Relaxed structures: P-3m1 Ta2C(01-11) on P63mc InN(11-20)

4 cells of Ta2C(01-11) on 2 of InN(11-20), with [2-1-10] along [1-100]; the film is strained by +1.8% and −1.2% in the plane and −0.2% along its normal. The learned potential PET-MAD placed the film on the substrate, for up to three pairs of terminations. DFT then relaxed up to 6 Å on each side of the interface, with the rest of the substrate held and the rest of the film rigid, and the same atoms of each slab alone.

The interface (20 C, 52 In, 52 N and 40 Ta atoms), relaxed in r2SCAN+rVV10:
164
Lattice="0 6.1322 0 -11.4461 0 0 0 0 48" pbc="T T F"
N -10.735 1.997 7.403
N -5.012 1.997 7.403
N -7.873 4.13 7.406
N -2.15 4.13 7.406
In -8.709 2.245 7.652
In -2.986 2.245 7.652
In -5.847 3.882 7.656
In -0.124 3.882 7.656
In -11.436 0.993 9.155
N -7.876 1.031 9.2
In -5.713 0.993 9.155
N -2.153 1.031 9.2
N -10.738 5.1 9.201
In -8.574 5.137 9.158
N -5.014 5.1 9.201
In -2.851 5.137 9.158
N -10.751 2.032 10.957
N -5.028 2.032 10.957
In -8.581 2.053 10.995
In -2.858 2.053 10.995
In -11.443 4.077 10.995
N -7.89 4.099 10.957
In -5.72 4.077 10.995
N -2.167 4.099 10.957
In -11.435 1.022 12.736
N -7.88 1.022 12.736
In -5.713 1.022 12.736
N -2.157 1.022 12.736
N -10.741 5.11 12.736
In -8.574 5.11 12.736
N -5.018 5.11 12.736
In -2.851 5.11 12.736
N -10.741 2.044 14.506
In -8.574 2.044 14.506
N -5.018 2.044 14.506
In -2.851 2.044 14.506
In -11.435 4.088 14.506
N -7.88 4.088 14.506
In -5.713 4.088 14.506
N -2.157 4.088 14.506
In -11.435 1.022 16.277
N -7.88 1.022 16.277
In -5.713 1.022 16.277
N -2.157 1.022 16.277
N -10.741 5.11 16.277
In -8.574 5.11 16.277
N -5.018 5.11 16.277
In -2.851 5.11 16.277
N -10.741 2.044 18.047
In -8.574 2.044 18.047
N -5.018 2.044 18.047
In -2.851 2.044 18.047
In -11.435 4.088 18.047
N -7.88 4.088 18.047
In -5.713 4.088 18.047
N -2.157 4.088 18.047
In -11.435 1.022 19.817
N -7.88 1.022 19.817
In -5.713 1.022 19.817
N -2.157 1.022 19.817
N -10.741 5.11 19.817
In -8.574 5.11 19.817
N -5.018 5.11 19.817
In -2.851 5.11 19.817
N -10.741 2.044 21.587
In -8.574 2.044 21.587
N -5.018 2.044 21.587
In -2.851 2.044 21.587
In -11.435 4.088 21.587
N -7.88 4.088 21.587
In -5.713 4.088 21.587
N -2.157 4.088 21.587
In -11.435 1.022 23.358
N -7.88 1.022 23.358
In -5.713 1.022 23.358
N -2.157 1.022 23.358
N -10.741 5.11 23.358
In -8.574 5.11 23.358
N -5.018 5.11 23.358
In -2.851 5.11 23.358
N -10.743 1.996 25.147
In -2.873 2.009 25.123
In -8.57 2.067 25.116
N -5.038 2.084 25.134
In 0 4.038 25.083
N -7.893 4.122 25.142
In -5.721 4.135 25.126
N -2.176 4.052 25.13
N -2.181 0.877 26.854
In -0.003 0.876 26.855
N -7.877 1.063 26.915
In -5.699 1.126 26.943
N -10.72 4.995 26.886
N -5.009 5.216 26.909
In -2.877 4.954 27.007
In -8.588 5.128 26.982
In -0.405 3.87 28.403
In -6.259 4.253 28.411
N -10.733 1.922 28.594
In -2.771 1.904 28.63
In -8.515 2.205 28.607
N -4.99 2.415 28.6
N -3.624 4.644 29.971
N -9.352 5.739 29.958
Ta -10.587 1.355 30.51
Ta -4.798 2.804 30.556
C -6.307 1.304 31.03
C -6.343 4.364 30.99
Ta -10.507 4.499 30.999
Ta -4.78 5.872 30.992
C -0.577 2.901 31.065
C -0.612 5.983 31.055
Ta -2.108 4.433 31.235
Ta -7.845 5.938 31.231
Ta -2.044 1.401 31.348
Ta -7.771 2.811 31.337
Ta -6.048 1.335 33.273
Ta -0.32 2.873 33.282
Ta -6.068 4.372 33.253
Ta -0.341 5.975 33.281
C -7.621 2.858 33.445
C -1.879 4.415 33.426
C -7.597 5.922 33.426
C -1.9 1.349 33.451
Ta -9.179 1.329 33.594
Ta -3.463 2.876 33.593
Ta -9.19 4.406 33.589
Ta -3.464 5.929 33.59
Ta -1.689 1.342 35.603
Ta -7.412 2.875 35.603
Ta -1.689 4.409 35.603
Ta -7.412 5.941 35.603
C -8.969 1.328 35.781
C -3.246 2.861 35.781
C -8.969 4.394 35.781
C -3.246 5.927 35.781
Ta -4.801 1.312 35.961
Ta -10.524 2.845 35.961
Ta -4.801 4.378 35.961
Ta -10.524 5.911 35.961
Ta -8.733 1.324 37.974
Ta -3.01 2.857 37.974
Ta -8.733 4.39 37.974
Ta -3.01 5.923 37.974
C -4.565 1.321 38.148
C -10.288 2.854 38.148
C -4.565 4.387 38.148
C -10.288 5.92 38.148
Ta -0.389 1.317 38.252
Ta -6.112 2.849 38.252
Ta -0.389 4.383 38.252
Ta -6.112 5.916 38.252
Ta -4.46 1.317 40.266
Ta -10.183 2.85 40.266
Ta -4.46 4.383 40.266
Ta -10.183 5.916 40.266
Ta -7.433 1.315 40.512
Ta -1.71 2.848 40.512
Ta -7.433 4.381 40.512
Ta -1.71 5.914 40.512
C -0.239 1.316 40.563
C -5.962 2.849 40.563
C -0.239 4.382 40.563
C -5.962 5.915 40.563

The strained slab of P-3m1 Ta2C(01-11) alone (20 C and 40 Ta atoms), relaxed in r2SCAN+rVV10:
60
Lattice="0 6.1322 0 -11.4461 0 0 0 0 23.04" pbc="T T F"
C -6.295 1.34 6.685
C -0.572 2.873 6.685
C -6.295 4.406 6.685
C -0.572 5.939 6.685
Ta -10.508 1.34 6.766
Ta -4.785 2.874 6.766
Ta -10.508 4.407 6.766
Ta -4.785 5.94 6.766
Ta -2.067 1.34 7.023
Ta -7.79 2.873 7.023
Ta -2.067 4.406 7.023
Ta -7.79 5.939 7.023
Ta -6.092 1.34 9.013
Ta -0.368 2.873 9.013
Ta -6.092 4.406 9.013
Ta -0.368 5.939 9.013
C -1.92 1.339 9.165
C -7.643 2.872 9.165
C -1.92 4.405 9.165
C -7.643 5.939 9.165
Ta -9.202 1.337 9.348
Ta -3.479 2.87 9.348
Ta -9.202 4.403 9.348
Ta -3.479 5.936 9.348
Ta -1.696 1.348 11.344
Ta -7.419 2.881 11.344
Ta -1.696 4.414 11.344
Ta -7.419 5.947 11.344
C -8.976 1.333 11.521
C -3.253 2.866 11.521
C -8.976 4.399 11.521
C -3.253 5.932 11.521
Ta -4.808 1.317 11.701
Ta -10.531 2.85 11.701
Ta -4.808 4.383 11.701
Ta -10.531 5.917 11.701
Ta -8.74 1.329 13.715
Ta -3.017 2.862 13.715
Ta -8.74 4.396 13.715
Ta -3.017 5.928 13.715
C -4.572 1.326 13.888
C -10.295 2.859 13.888
C -4.572 4.392 13.888
C -10.295 5.925 13.888
Ta -0.396 1.322 13.992
Ta -6.119 2.855 13.992
Ta -0.396 4.388 13.992
Ta -6.119 5.921 13.992
Ta -4.467 1.322 16.007
Ta -10.19 2.855 16.007
Ta -4.467 4.388 16.007
Ta -10.19 5.921 16.007
Ta -7.44 1.32 16.253
C -0.246 1.322 16.303
C -5.969 2.855 16.303
Ta -1.717 2.853 16.253
Ta -7.44 4.386 16.253
C -0.246 4.388 16.303
C -5.969 5.921 16.303
Ta -1.717 5.92 16.253
